Relaxed surfaces of Sr2OsTaO6 (C2/m)

Miller indices refer to the conventional cell with roughly a = 9.8 Å, b = 5.6 Å, c = 5.7 Å, beta = 125.8°. A slab's termination, or an adsorbate's site, needn't be the most stable one. Unless it was free, the lattice is the bulk crystal's, which may come from another functional.

A (11-1) slab (18 O, 3 Os, 6 Sr and 3 Ta atoms, net moment 5 μB), relaxed in r2SCAN with the first 10 atoms held:
30
Lattice="5.6237 0 0 0.0467 5.6334 0 0 0 25.6102" pbc="T T F"
O 4.148 1.31 11.696
Ta 0.043 0.052 11.887
O 1.303 1.579 11.876
Os 2.878 2.869 11.887
O 4.454 4.16 11.899
O 1.608 4.429 12.079
Sr 2.871 0.096 13.894
O 5.543 0.208 13.857
O 3.046 2.766 13.914
Sr 0.093 2.878 13.877
O 1.454 4.259 7.745
Os 0.018 0.037 7.759
O 1.471 1.476 7.859
O 4.235 4.234 7.861
O 4.247 1.454 7.979
Ta 2.83 2.877 7.971
Sr 2.818 0.043 9.75
Sr 0.026 2.862 9.765
O 2.749 2.968 9.844
O 0.244 5.529 9.955
O 1.392 4.164 15.697
Os 0.078 0.099 15.916
O 1.67 1.394 15.9
Ta 2.929 2.905 15.901
O 4.161 4.433 15.9
O 4.437 1.661 16.089
Sr 2.844 0.071 17.688
Sr 0.181 3.047 17.682
O 2.75 3.067 17.872
O 0.278 5.594 17.931

A (100) slab (18 O, 3 Os, 6 Sr and 3 Ta atoms, net moment 5 μB), relaxed in r2SCAN with the first 10 atoms held:
30
Lattice="5.604 0 0 0 5.6995 0 0 0 25.5229" pbc="T T F"
O 1.389 4.313 11.664
O 4.215 4.313 11.664
Ta 0 0.01 11.858
Os 2.802 2.859 11.858
O 1.389 1.406 12.053
O 4.215 1.406 12.053
Sr 0 2.852 13.824
O 0 5.441 13.821
Sr 2.802 0.027 13.856
O 2.802 3.137 13.859
O 1.411 1.434 7.747
O 4.193 1.434 7.747
Os 0 5.693 7.752
Ta 2.802 2.795 7.956
O 1.413 4.238 7.951
O 4.191 4.238 7.951
Sr 2.802 5.671 9.71
O 2.802 2.637 9.824
Sr 0 2.853 9.765
O 0 0.296 9.935
O 1.411 1.48 15.67
O 4.193 1.48 15.67
Ta 2.802 2.894 15.847
Os 0 0.01 15.864
O 1.41 4.26 16.022
O 4.194 4.26 16.022
Sr 2.802 0.109 17.581
Sr 0 2.739 17.612
O 2.802 2.612 17.806
O 0 0.256 17.868

A (31-2) slab (30 O, 5 Os, 10 Sr and 5 Ta atoms, net moment 7 μB), relaxed in r2SCAN with the first 17 atoms held:
50
Lattice="5.6237 0 0 2.8389 9.2998 0 0 0 27.2946" pbc="T T F"
Os 2.878 0.874 11.698
O 4.454 2.034 12.263
Sr 5.71 6.808 12.319
O 2.758 6.925 12.333
O 1.608 2.2 12.541
Ta 5.714 3.417 12.908
O 4.195 4.635 13.276
Sr 0.093 0.027 13.498
O 5.885 9.209 13.484
O 6.974 4.801 13.553
Os 2.925 5.961 14.119
Sr 2.918 2.595 14.739
O 4.5 7.121 14.684
O 5.589 2.712 14.753
O 7.279 7.287 14.962
Ta 5.76 8.504 15.329
O 1.403 0.422 15.696
O 3.102 1.272 7.251
Ta 2.822 2.77 8.235
O 1.196 3.682 8.194
O 4.216 3.946 8.638
Sr 5.7 8.427 8.56
O 3.197 8.708 8.781
Os 5.738 5.149 9.113
O 7.254 6.323 9.707
O 2.682 1.969 9.93
Sr 5.679 1.704 10.005
O 4.463 6.468 10.058
Ta 2.921 7.689 10.341
O 6.98 8.849 10.81
O 5.855 4.151 11.107
Sr 2.878 4.427 11.155
O 4.137 8.996 11.27
O 3.098 4.993 15.817
Sr 5.755 5.177 15.945
O 4.164 0.597 16.034
Os 5.756 1.761 16.56
O 1.679 2.996 16.957
O 5.617 7.674 17.077
O 4.499 3.119 17.34
Sr 2.941 7.738 17.384
Ta 2.968 4.374 17.798
O 7.089 5.592 18.053
O 0.286 0.901 18.24
O 4.349 5.654 18.265
Sr 2.906 1.044 18.414
Os 5.757 7.187 19.037
O 2.725 3.416 19.415
Sr 5.824 3.899 19.392
O 5.83 8.386 20.258
